Relaxed point defects in ScLi5S4 (Pmmn)

Each is one defect in a periodic cell, named by the atoms that it adds and removes. Nearby atoms may have rearranged, and its site needn't be the most stable one. Unless it was free, the lattice is the bulk crystal's, which may come from another functional.

One S vacancy (Li30S23Sc6, charge -2, atomic moments summing to 0.9 μB), loosely relaxed in r2SCAN:
59
Lattice="0 8.0465 -5.8388 8.1668 0 -5.8388 -8.1668 -8.0465 -5.8388" pbc="T T T"
Li -0.478 -0.009 -15.982
S 0.016 -2.028 -14.571
Sc -2.012 -1.987 -13.264
Li 0.411 0.089 -13.238
Li 3.743 3.889 -13.172
Li 0.328 -4.116 -13.136
Li -4.47 0.158 -12.932
S -2.042 -4.039 -11.95
S -1.97 0.027 -11.934
S 2.039 -4.085 -11.442
S 2.066 -0.02 -11.405
S 2.044 4.084 -11.396
Li 4.4 -0.089 -10.271
Sc -6.129 1.686 -10.34
Li -0.251 -4.046 -10.238
Li -3.746 -3.911 -10.22
Li -6.125 -1.696 -10.183
Li -0.285 -0.108 -10.243
Li -0.343 4.141 -10.219
Li 4.428 4.147 -10.21
Li 2.042 -2.083 -10.092
Li -3.599 -0.01 -10.147
Sc 2.05 2.028 -10.111
Li 2.046 6.075 -9.989
S -4.033 -6.021 -8.855
S 0.005 -6.039 -8.827
S -4.084 2.003 -8.822
S 0.008 2.02 -8.818
S 4.089 2.025 -8.815
S -4.094 -2.03 -8.728
S 0.025 -2.018 -8.71
S 4.068 -2.019 -8.73
S 0.029 6.053 -8.661
S 4.062 6.056 -8.669
Li -1.999 -6.045 -7.506
Li -2.086 1.987 -7.519
Li 6.131 2.017 -7.461
Sc -2.05 -2.013 -7.44
Li -4.532 0.073 -7.445
Li -4.41 -4.133 -7.292
Li 0.319 -4.147 -7.324
Li 0.311 0.074 -7.281
Li 3.735 0.067 -7.288
Li 0.326 3.951 -7.276
Li 3.77 3.978 -7.267
S -2.037 -4.044 -6.104
S -2.002 0.016 -6.095
S 6.037 0.018 -6.105
S -2.044 4.002 -6.116
S 2.025 0.011 -5.551
S 2.037 4.083 -5.556
Li -3.836 -4.061 -4.409
Li -0.307 -0.069 -4.354
Li -0.301 4.146 -4.397
Li 4.386 -0.068 -4.339
Sc 2.042 2.045 -4.22
S -0.063 2.033 -3.019
Sc -2.058 -2.002 -1.591
Li 0.412 0.137 -1.261

One S vacancy (Li30S23Sc6, charge -1, atomic moments summing to 0.5 μB), loosely relaxed in r2SCAN:
59
Lattice="0 8.0465 -5.8388 8.1668 0 -5.8388 -8.1668 -8.0465 -5.8388" pbc="T T T"
Li -0.519 0.007 -15.99
S 0.039 -1.984 -14.579
Sc -1.999 -1.994 -13.275
Li 0.367 0.099 -13.159
Li 3.735 3.887 -13.167
Li 0.343 -4.104 -13.147
Li -4.444 0.097 -12.937
S -2.03 -4.032 -11.957
S -1.961 0.022 -11.955
S 2.044 -4.088 -11.442
S 2.069 -0.035 -11.399
S 2.044 4.075 -11.393
Li -6.115 -1.739 -10.279
Sc -6.129 1.743 -10.326
Li -0.249 -4.036 -10.242
Li -3.76 -3.907 -10.233
Li -0.281 -0.109 -10.236
Li 4.411 -0.099 -10.246
Li -3.564 -0.005 -10.151
Li -0.335 4.135 -10.228
Li 4.416 4.138 -10.226
Li 2.046 -2.081 -10.076
Sc 2.052 2.019 -10.112
Li 2.045 6.059 -9.989
S 0.037 -6.053 -8.82
S -4.071 -6.036 -8.819
S -4.105 1.978 -8.822
S 0.004 2.013 -8.826
S 4.096 2.019 -8.822
S -4.112 -1.994 -8.731
S 0.016 -2.03 -8.716
S 4.072 -2.038 -8.721
S 0.024 6.051 -8.656
S 4.076 6.053 -8.665
Li -2.004 -6.046 -7.52
Li -2.075 1.995 -7.526
Li 6.128 2.016 -7.477
Sc -2.051 -2.02 -7.445
Li -4.416 -4.105 -7.307
Li 0.331 -4.138 -7.314
Li -4.436 0.086 -7.341
Li 0.308 0.074 -7.282
Li 3.733 0.07 -7.291
Li 0.329 3.943 -7.287
Li 3.775 3.962 -7.282
S -2.044 -4.054 -6.122
S -2.016 0.012 -6.112
S 6.034 0.024 -6.111
S -2.034 3.997 -6.113
S 2.048 4.077 -5.564
S 2.023 0 -5.548
Li -3.824 -4.049 -4.407
Li -0.319 -0.075 -4.353
Li 4.367 -0.076 -4.351
Li -0.291 4.154 -4.402
Sc 2.04 2.038 -4.241
S -0.024 2.021 -2.985
Sc -2.059 -2.01 -1.584
Li 0.366 0.117 -1.26

One S vacancy (Li30S23Sc6), loosely relaxed in r2SCAN:
59
Lattice="0 8.0465 -5.8388 8.1668 0 -5.8388 -8.1668 -8.0465 -5.8388" pbc="T T T"
Li -0.35 -0.178 -16.089
Sc 1.967 2.009 -15.857
S 0.014 -2.022 -14.521
Sc -2.041 -1.999 -13.263
Li 0.318 -4.128 -13.122
Li -4.408 0.117 -13.123
Li 0.362 0.098 -13.149
Li 3.745 3.938 -13.125
S -2.048 -4.042 -11.952
S -2.012 0.062 -11.988
S 2.018 -4.02 -11.38
S -6.145 -0.007 -11.379
S 2.046 -0.035 -11.388
S 2.045 4.06 -11.392
Li -0.351 -3.848 -10.251
Li -3.758 -3.929 -10.227
Li -3.749 -0.061 -10.234
Li -0.315 -0.079 -10.24
Li 4.412 -0.089 -10.223
Li -0.316 4.115 -10.241
Li 4.41 4.118 -10.22
Sc 2.041 2.016 -10.099
Li -6.12 -2.004 -10.008
Li 2.047 -2.024 -10.005
Li 2.044 6.043 -10.009
S -4.047 -6.032 -8.845
S -4.091 2.008 -8.806
S -0.015 2.017 -8.827
S 4.091 2.013 -8.821
S -4.088 -2.01 -8.695
S 0.006 -2.003 -8.688
S 4.082 -2.026 -8.702
S 0.013 6.036 -8.688
S 4.074 6.047 -8.684
Li -1.952 -6.034 -7.615
Li -2.044 2.01 -7.49
Li 6.124 2.014 -7.499
Sc -2.033 -2.018 -7.404
Li -4.406 -4.135 -7.284
Li 0.361 -4.12 -7.313
Li -4.422 0.079 -7.285
Li 0.321 0.098 -7.289
Li 3.75 0.082 -7.296
Li 0.326 3.937 -7.291
Li 3.75 3.942 -7.291
S -2.011 -4.081 -6.154
S -2.042 0.019 -6.108
S 6.118 0.026 -6.114
S -2.039 3.998 -6.104
S 2.04 -0.024 -5.567
S 2.04 4.057 -5.561
Li -3.739 -3.967 -4.396
Li -0.324 -0.087 -4.386
Li 4.408 -0.09 -4.391
Li -0.322 4.106 -4.385
Sc 2.05 2.016 -4.261
S -0.004 2.009 -2.985
Sc -2.039 -2.018 -1.578
Li 0.326 0.097 -1.449

One S vacancy (Li60S47Sc12, charge +2), loosely relaxed in r2SCAN:
119
Lattice="-8.1668 8.0465 -5.8388 8.1668 8.0465 -5.8388 0 -8.0465 -11.6776" pbc="T T T"
Li -0.36 7.218 -22.27
Li 2.076 5.932 -21.658
S 0.006 5.888 -20.367
Sc -2.101 5.946 -19.137
Li -4.474 3.908 -18.99
Li 3.701 3.913 -18.974
Li 0.295 3.793 -18.932
Li 0.395 7.47 -18.64
S -2.095 3.95 -17.788
S -1.926 7.976 -17.81
S -6.239 -0.049 -17.204
S 2.036 -0.011 -17.227
S 2.018 4.03 -17.22
S 2.101 8.029 -17.211
Li -0.329 -0.095 -16.076
Li 4.387 -0.107 -16.089
Li -0.346 4.116 -16.058
Li 4.411 4.112 -16.081
Li -3.733 -0.156 -16.047
Sc -6.112 2 -16.03
Li -3.716 4.147 -16.029
Li -0.332 12.119 -15.964
Li 2.014 -2.035 -15.916
Sc 2.038 2.009 -15.916
Li -0.349 8.002 -15.95
Sc 2.067 10.064 -15.904
Li 2.027 6.025 -15.848
S -4.2 2 -14.67
S -0.026 2.002 -14.671
S 4.116 2.006 -14.639
S 4.051 6.044 -14.56
S 0.015 10.065 -14.626
S -4.12 -2.027 -14.529
S 0.017 -2.039 -14.541
S 4.016 -2.046 -14.549
S -4.074 6.034 -14.533
S 0.017 6.037 -14.519
S 0.011 14.086 -14.522
Sc -2.053 -2.04 -13.315
Li -2.038 1.993 -13.336
Li -2.029 10.078 -13.314
Li 0.285 -4.177 -13.222
Li 3.633 0.013 -13.21
Li 3.651 4.005 -13.21
Sc -2.028 6.045 -13.24
Li -4.39 0.026 -13.103
Li 0.315 0.07 -13.143
Li 0.313 3.921 -13.127
Li -4.363 3.982 -13.092
Li 0.333 8.138 -13.093
Li -4.392 8.166 -13.137
Li 3.731 8.178 -13.127
Li 0.327 12.003 -13.104
Li 5.823 2.002 -12.972
S -2.037 -4.061 -11.972
S -2.032 -0.018 -11.981
S -2.042 3.977 -11.972
S 6.254 4.071 -11.974
S -2.045 8.088 -11.947
S -2.042 12.084 -11.949
S 1.931 -3.991 -11.368
S 2.043 -0.019 -11.411
S -6.059 4.051 -11.375
S 2.056 4.056 -11.428
S 2.044 8.001 -11.404
S 2.026 12.065 -11.392
Li -0.347 -3.214 -10.6
Li 4.432 4.149 -10.27
Li -3.734 -0.076 -10.228
Li 4.451 -0.094 -10.249
Li -0.332 0.063 -10.238
Li -3.711 4.116 -10.202
Li -0.321 4.125 -10.238
Li -3.759 7.942 -10.223
Li -0.34 7.927 -10.222
Li 4.396 7.959 -10.24
Li -0.352 11.998 -10.225
Sc 2.076 2.033 -10.107
Sc 2.028 10.024 -10.09
Li 2.101 -1.928 -9.962
Li -6.114 6.041 -9.993
Li 2.024 6.028 -10.027
S 4.157 2.019 -8.885
S -4.036 2.012 -8.832
S 0.016 2.059 -8.84
S -4.134 10.036 -8.803
S -0.038 9.996 -8.818
S 4.075 10.044 -8.808
S 0.02 -1.886 -8.704
S -4.111 6.029 -8.675
S 0.003 6.029 -8.691
S 4.047 6.031 -8.718
Sc -2.083 -1.947 -7.462
Li -2.026 2.04 -7.508
Sc 6.095 6.035 -7.469
Li -2.087 10.009 -7.514
Sc -2.051 6.031 -7.415
Li 0.315 0.198 -7.279
Li -4.412 3.921 -7.279
Li 3.741 3.928 -7.329
Li 0.332 3.963 -7.306
Li -4.437 8.087 -7.303
Li 0.321 8.103 -7.286
Li 3.702 8.115 -7.313
Li 0.405 -3.48 -6.98
S -2.059 0.051 -6.131
S -2.054 3.998 -6.116
S -2.078 8.061 -6.093
S 6.12 8.064 -6.125
S 2.032 -0.061 -5.592
S 2.044 4.023 -5.59
Li -0.345 -0.124 -4.42
Li -3.755 4.061 -4.393
Li -0.332 4.103 -4.431
Li 4.37 4.069 -4.418
Sc 2.016 1.979 -4.298
S -0.055 1.994 -3.043
Li -2.064 1.994 -1.694
Li 0.282 0.125 -1.536

One S vacancy (Li60S47Sc12, charge +1, atomic moments summing to 0.3 μB), relaxed in r2SCAN:
119
Lattice="-8.1668 8.0465 -5.8388 8.1668 8.0465 -5.8388 0 -8.0465 -11.6776" pbc="T T T"
Li -0.326 7.524 -22.114
Li 2.073 5.983 -21.679
S 0.019 5.955 -20.356
Sc -2.063 5.986 -19.105
Li -4.455 3.919 -18.953
Li 3.735 3.932 -18.973
Li 0.316 3.86 -18.94
Li 0.373 7.848 -18.852
S -2.07 3.976 -17.77
S -1.96 8.052 -17.831
S -6.21 -0.031 -17.195
S 2.043 -0.023 -17.235
S 2.037 4.041 -17.232
S 2.069 8.022 -17.219
Li -0.326 -0.091 -16.065
Li 4.395 -0.108 -16.079
Li -0.332 4.115 -16.052
Li 4.406 4.118 -16.081
Li -3.76 -0.082 -16.041
Li -3.756 4.094 -16.031
Li -0.314 7.973 -16.019
Li -0.305 12.15 -16.028
Li 2.037 -2.022 -15.878
Sc -6.183 2.008 -15.913
Sc 2.049 2.008 -15.925
Sc 2.059 10.067 -15.922
Li 2.043 6.028 -15.849
S -0.01 2.007 -14.663
S 4.137 2.009 -14.67
S 0.005 10.063 -14.653
S -4.153 2.01 -14.632
S -4.099 -2.013 -14.531
S 0.025 -2.023 -14.534
S 4.055 -2.027 -14.526
S -4.068 6.038 -14.541
S 0.026 6.038 -14.52
S 4.077 6.04 -14.543
S 0.02 14.087 -14.527
Sc -2.036 -2.016 -13.281
Li -2.045 2.007 -13.341
Li -2.026 10.066 -13.322
Li 0.317 -4.146 -13.178
Li 3.733 0.069 -13.162
Li 6.032 2.01 -13.231
Li 3.74 3.959 -13.165
Sc -2.023 6.042 -13.246
Li -4.397 0.063 -13.106
Li 0.334 0.08 -13.134
Li 0.334 3.928 -13.124
Li -4.382 3.963 -13.103
Li -4.391 8.147 -13.132
Li 0.337 8.141 -13.111
Li 3.749 8.157 -13.125
Li 0.336 11.991 -13.119
S -2.041 -4.052 -11.961
S -2.028 0.015 -11.959
S -2.034 3.991 -11.957
S 6.216 4.015 -11.996
S -2.035 8.08 -11.946
S -2.037 12.058 -11.946
S 1.963 -3.997 -11.358
S 2.063 -0.015 -11.413
S -6.093 4.062 -11.385
S 2.071 4.057 -11.419
S 2.049 8.015 -11.398
S 2.039 12.077 -11.394
Li -0.316 -3.502 -10.444
Li 4.444 4.119 -10.253
Li -3.736 -0.078 -10.223
Li 4.454 -0.077 -10.24
Li -0.314 -0.007 -10.234
Li -3.727 4.124 -10.209
Li -0.319 4.123 -10.228
Li -0.327 7.943 -10.222
Li -3.748 7.96 -10.216
Li 4.41 7.961 -10.231
Li -0.33 12.077 -10.226
Sc 2.072 2.028 -10.104
Sc 2.039 10.042 -10.086
Li 2.095 -1.963 -10
Li 2.041 6.032 -10.022
Li -6.112 6.05 -10.005
S 4.14 2.017 -8.852
S -4.05 2.015 -8.828
S 0.011 2.038 -8.834
S -0.022 10.031 -8.817
S -4.1 10.053 -8.799
S 4.09 10.051 -8.811
S 0.039 -1.937 -8.689
S -4.101 6.041 -8.675
S 0.013 6.038 -8.686
S 4.072 6.027 -8.711
Li -2.027 2.029 -7.505
Li -2.062 10.039 -7.493
Sc -2.044 -1.971 -7.438
Sc -2.043 6.039 -7.41
Sc 6.119 6.029 -7.439
Li 0.336 0.156 -7.278
Li -4.405 3.933 -7.281
Li 3.757 3.931 -7.306
Li 0.336 3.954 -7.296
Li -4.436 8.119 -7.272
Li 0.326 8.124 -7.284
Li 3.732 8.119 -7.304
Li 0.383 -3.837 -7.183
S -2.042 0.043 -6.119
S -2.041 3.998 -6.115
S -2.062 8.072 -6.09
S 6.118 8.067 -6.117
S 2.05 -0.033 -5.575
S 2.051 4.043 -5.574
Li -0.325 -0.101 -4.403
Li -3.747 4.089 -4.388
Li -0.324 4.113 -4.409
Li 4.398 4.092 -4.392
Sc 2.037 2.004 -4.272
S -0.029 2.007 -3.013
Li -2.048 2.005 -1.672
Li 0.315 0.114 -1.497
